Relaxed structures from a DFT study of one Ag atom on free-standing graphene with a single C vacancy, at 2% biaxial tension

They can include metastable forms and reference structures, such as a clean host or a free molecule. Learned potentials proposed many of the starting structures, and made any amorphous part.

A slab (AgC71, net moment 1 μB), relaxed in r2SCAN+rVV10:
72
Lattice="15.0231 0 0 -7.5115 13.0104 0 0 0 14" pbc="T T F"
C 5.017 0.006 6.192
C 7.508 0.002 6.175
C 7.513 1.446 6.178
C 10.013 1.444 6.199
C 5.016 1.451 6.191
C 3.763 2.178 6.207
C 6.263 2.172 6.179
C 8.765 2.168 6.183
C 11.272 2.165 6.222
C -1.258 3.646 6.226
C 3.764 3.627 6.189
C 6.264 3.616 6.177
C 8.764 3.613 6.181
C 11.267 3.617 6.199
C 1.268 3.661 6.217
C 5.012 4.34 6.177
C 7.514 4.335 6.176
C 10.016 4.335 6.184
C -2.511 4.352 6.195
C 0.001 4.361 6.209
C 2.517 4.362 6.185
C -2.508 5.792 6.178
C -0.003 5.799 6.179
C 2.505 5.796 6.17
C 5.007 5.782 6.172
C 7.512 5.777 6.178
C 10.015 5.78 6.179
C -1.257 6.515 6.173
C 1.249 6.515 6.169
C 3.754 6.506 6.168
C 6.259 6.499 6.177
C 8.762 6.5 6.18
C 11.264 6.507 6.176
C -3.757 7.949 6.179
C 3.744 7.942 6.17
C 6.252 7.937 6.189
C 8.763 7.94 6.191
C -1.257 7.956 6.169
C 1.244 7.955 6.165
C 4.992 8.649 6.185
C -2.508 8.676 6.175
C -0.007 8.677 6.167
C 2.493 8.671 6.169
C 7.507 8.661 6.207
C 10.014 8.662 6.193
C -5 10.102 6.218
C -2.505 10.119 6.182
C -0.008 10.12 6.169
C 2.487 10.113 6.179
C 4.974 10.081 6.217
C -3.754 10.841 6.207
C -1.256 10.844 6.175
C 1.241 10.841 6.173
C 3.735 10.828 6.209
C -3.738 12.289 6.218
C -1.251 12.289 6.178
C 1.241 12.286 6.177
C 3.725 12.276 6.225
C 2.487 13.009 6.194
C 2.525 0.013 6.269
C 12.517 1.447 6.282
C 2.522 1.469 6.254
C -1.255 2.201 6.307
C 1.278 2.226 6.295
C 7.5 10.091 6.254
C 6.222 10.79 6.295
C 8.762 10.817 6.269
C 4.977 12.997 6.306
C 0.027 1.623 6.448
C -6.148 12.223 6.353
C 6.119 12.175 6.447
Ag -7.468 12.985 7.835
